Relaxed surfaces of La5Sr4C18 (C2/m)

Miller indices refer to the conventional cell with roughly a = 14.5 Å, b = 5.6 Å, c = 13.1 Å, beta = 116.8°. A slab's termination, or an adsorbate's site, needn't be the most stable one. Unless it was free, the lattice is the bulk crystal's, which may come from another functional.

A (010) slab (72 C, 20 La and 16 Sr atoms), relaxed in r2SCAN:
108
Lattice="13.0966 0 0 -6.5188 12.9215 0 0 0 24.107" pbc="T T F"
C 2.261 1.77 7.745
C 4.316 11.152 7.745
Sr 8.757 0.006 7.812
C 6.646 1.774 7.787
C 1.302 2.603 7.796
C 5.671 2.575 7.824
C 10.167 2.613 7.828
Sr 8.011 4.312 7.823
C 1.632 6.037 7.815
C -2.763 6.066 7.834
C 5.912 6.057 7.762
C 0.666 6.864 7.762
C 4.946 6.884 7.815
C 9.341 6.855 7.834
Sr -1.433 8.609 7.823
C -3.589 10.309 7.828
C 0.907 10.346 7.824
C 5.275 10.319 7.796
C -0.068 11.148 7.787
Sr -2.179 12.916 7.812
C 11.113 1.77 7.869
C -4.535 11.152 7.869
La 0 0 8.047
La 3.632 4.32 8.026
La -0.678 4.355 8.004
La 2.946 8.601 8.026
La 7.256 8.566 8.004
C 3.907 0.404 10.608
C 8.221 0.423 10.611
C -0.293 3.877 10.645
C 8.522 3.858 10.625
C -1.268 4.715 10.647
C 7.559 4.686 10.615
C -0.981 8.236 10.615
C 7.846 8.207 10.647
C 6.871 9.045 10.645
C -1.944 9.064 10.625
C -1.643 12.499 10.611
C 2.67 12.517 10.608
C 12.593 0.402 10.668
La 10.547 2.089 10.686
Sr 1.813 2.16 10.664
La 6.178 2.155 10.669
C 4.165 3.872 10.659
C 3.183 4.697 10.664
La -3.259 6.461 10.678
Sr 1.106 6.454 10.673
Sr 5.472 6.467 10.673
C 3.395 8.225 10.664
C 2.413 9.05 10.659
La -3.969 10.832 10.686
La 0.399 10.766 10.669
Sr 4.765 10.761 10.664
C -6.015 12.519 10.668
La 0 0 13.429
Sr 8.731 0.007 13.434
C 6.655 1.764 13.443
C 5.672 2.589 13.447
La 3.659 4.305 13.438
Sr 8.024 4.301 13.442
La -0.71 4.371 13.421
C -2.755 6.058 13.439
C 9.333 6.863 13.439
Sr -1.446 8.621 13.442
La 2.919 8.616 13.438
La 7.288 8.55 13.421
C 0.906 10.333 13.447
C -0.077 11.157 13.443
Sr -2.153 12.915 13.434
C 11.105 1.746 13.46
C 2.279 1.775 13.492
C 1.315 2.603 13.482
C 10.13 2.584 13.462
C 1.616 6.038 13.496
C 5.93 6.056 13.499
C 0.648 6.865 13.499
C 4.962 6.883 13.496
C -3.552 10.338 13.462
C 5.263 10.318 13.482
C 4.299 11.146 13.492
C -4.528 11.176 13.46
La 6.206 2.14 16.081
La 10.515 2.105 16.103
La -3.259 6.461 16.06
La -3.938 10.816 16.103
La 0.372 10.781 16.081
C -1.276 4.691 16.238
C 7.854 8.231 16.238
C 3.925 0.404 16.345
C 8.205 0.423 16.292
C 12.601 0.394 16.273
Sr 1.827 2.148 16.283
C -0.329 3.848 16.279
C 4.166 3.886 16.283
C 8.535 3.858 16.311
C 3.191 4.687 16.32
Sr 1.08 6.455 16.295
Sr 5.497 6.466 16.295
C 3.386 8.234 16.32
C 2.412 9.036 16.283
C -1.957 9.063 16.311
C 6.907 9.073 16.279
Sr 4.751 10.773 16.283
C -6.023 12.527 16.273
C -1.628 12.498 16.292
C 2.653 12.518 16.345
C 7.576 4.691 16.362
C -0.998 8.23 16.362

A (203) slab (72 C, 20 La and 16 Sr atoms), relaxed in r2SCAN:
108
Lattice="5.6446 0 0 2.8223 29.9821 0 0 0 24.2517" pbc="T T F"
C 2.822 0.675 7.842
C 5.645 2.667 7.845
C 5.645 3.937 7.825
C 2.822 20.556 7.838
C 2.822 26.065 7.831
Sr 5.645 26.645 7.849
C 2.822 27.327 7.845
C 5.645 29.388 7.783
C 2.822 5.994 7.889
Sr 5.645 6.671 7.929
C 2.822 7.257 7.887
C 5.645 9.441 7.897
Sr 2.822 10.008 7.937
C 5.645 10.703 7.9
C 5.645 16.015 7.878
C 5.645 17.292 7.919
C 2.822 19.29 7.911
C 5.645 22.613 7.893
Sr 2.822 23.3 7.87
C 5.645 23.875 7.853
La 5.645 0.027 8.043
C 2.822 12.732 7.977
C 2.822 14.008 8
La 2.822 3.318 8.08
La 5.645 13.387 8.059
La 5.645 19.937 8.126
La 2.822 16.633 8.158
C 5.645 27.258 10.643
Sr 2.822 0.017 10.703
C 5.645 0.603 10.667
C 2.822 2.735 10.694
Sr 5.645 3.333 10.72
C 2.822 4.021 10.709
La 2.822 6.659 10.705
C 5.645 7.333 10.749
C 2.822 9.352 10.699
C 2.822 10.627 10.745
C 5.645 12.643 10.709
C 5.645 13.926 10.686
C 5.645 20.66 10.742
C 2.822 22.705 10.67
La 5.645 23.297 10.729
C 2.822 23.976 10.654
C 5.645 25.986 10.651
La 2.822 26.66 10.697
C 2.822 29.302 10.667
C 5.645 6.053 10.757
La 5.645 9.981 10.787
La 2.822 13.317 10.844
C 2.822 15.955 10.805
Sr 5.645 16.659 10.792
C 2.822 17.237 10.784
C 5.645 19.376 10.758
Sr 2.822 19.972 10.772
La 0 0.004 13.408
C 2.822 27.348 13.447
C 2.822 0.677 13.543
C 5.645 2.693 13.507
La 2.822 3.34 13.465
C 2.822 5.988 13.503
La 5.645 6.662 13.547
C 2.822 7.267 13.495
C 5.645 9.3 13.542
Sr 2.822 9.988 13.532
Sr 5.645 13.304 13.549
La 5.645 20.006 13.523
C 5.645 22.643 13.51
Sr 2.822 23.331 13.479
C 5.645 23.927 13.493
C 2.822 26.066 13.468
Sr 5.645 26.644 13.46
C 5.645 3.968 13.552
C 5.645 10.586 13.558
C 2.822 12.717 13.584
C 2.822 14.001 13.584
C 5.645 16.045 13.609
La 2.822 16.643 13.554
C 5.645 17.316 13.601
C 2.822 19.326 13.598
C 2.822 20.598 13.582
C 5.645 29.377 13.566
La 5.645 23.366 16.125
La 2.822 26.67 16.094
La 5.645 10.003 16.172
La 2.822 13.293 16.208
La 5.645 29.916 16.193
C 5.645 0.589 16.275
Sr 5.645 3.313 16.315
Sr 2.822 6.65 16.322
C 2.822 24.013 16.34
C 5.645 26.011 16.333
C 2.822 29.295 16.251
C 2.822 2.618 16.352
C 2.822 3.88 16.355
C 5.645 6.064 16.365
C 5.645 7.327 16.362
C 2.822 9.383 16.426
C 2.822 10.654 16.406
C 5.645 12.645 16.41
C 2.822 15.976 16.407
Sr 5.645 16.658 16.402
C 2.822 17.238 16.42
C 5.645 19.428 16.399
Sr 2.822 20.003 16.381
C 5.645 20.69 16.359
C 2.822 22.747 16.414
C 5.645 27.288 16.374
C 5.645 13.915 16.469

A (101) slab (54 C, 15 La and 12 Sr atoms), relaxed in r2SCAN with the first 30 atoms held:
81
Lattice="5.6446 0 0 0 23.4889 0 0 0 26.2021" pbc="T T F"
Sr 2.822 21.538 11.11
C 0 20.955 11.178
C 2.822 18.826 11.422
Sr 0 18.238 11.515
C 2.822 17.563 11.58
C 0 15.522 11.838
La 2.822 14.925 11.905
C 0 14.26 11.984
C 2.822 12.275 12.233
La 0 11.61 12.311
C 2.822 11.012 12.378
C 0 8.972 12.637
Sr 2.822 8.297 12.702
C 0 7.709 12.794
C 2.822 5.579 13.039
Sr 0 4.997 13.106
C 2.822 4.319 13.199
C 0 2.278 13.365
C 0 1.014 13.54
La 2.822 1.675 13.562
C 2.822 22.51 13.85
La 0 21.874 13.909
C 2.822 21.238 13.969
La 2.822 18.583 14.256
C 0 19.244 14.279
C 0 17.981 14.454
C 2.822 15.94 14.619
Sr 0 15.262 14.712
C 2.822 14.679 14.78
C 0 12.55 15.025
C 0 0.004 7.252
Sr 2.822 0.679 7.926
C 0 0.966 8.063
C 2.822 21.654 8.271
C 2.822 20.388 8.37
La 0 21.088 8.439
C 0 18.504 8.578
C 0 17.238 8.711
La 2.822 17.859 8.878
C 2.822 15.199 9.036
Sr 0 14.551 9.118
C 2.822 13.944 9.162
C 0 11.839 9.431
Sr 2.822 11.245 9.516
C 0 10.586 9.595
C 2.822 8.545 9.763
C 2.822 7.294 9.968
La 0 7.971 10.109
C 0 5.341 10.214
C 0 4.075 10.362
La 2.822 4.7 10.508
C 2.822 2.056 10.591
C 2.822 0.783 10.736
La 0 1.447 10.701
C 0 22.219 10.98
Sr 2.822 11.953 15.069
C 0 11.284 15.219
La 0 8.588 15.457
C 2.822 9.21 15.55
La 2.822 5.275 15.712
C 2.822 7.947 15.724
C 0 5.946 15.831
C 0 4.692 16.027
C 2.822 2.682 16.23
Sr 0 2.002 16.276
C 2.822 1.43 16.402
Sr 2.822 22.218 16.69
C 0 22.779 16.663
C 0 21.525 16.816
La 0 18.865 16.998
C 2.822 19.543 17.005
C 2.822 18.275 17.135
La 2.822 15.664 17.325
C 0 16.282 17.518
C 0 15.009 17.643
La 0 12.407 17.751
C 2.822 13.116 17.828
C 2.822 11.854 17.932
C 0 9.145 18.11
Sr 2.822 9.347 18.334
C 0 10.027 19.007
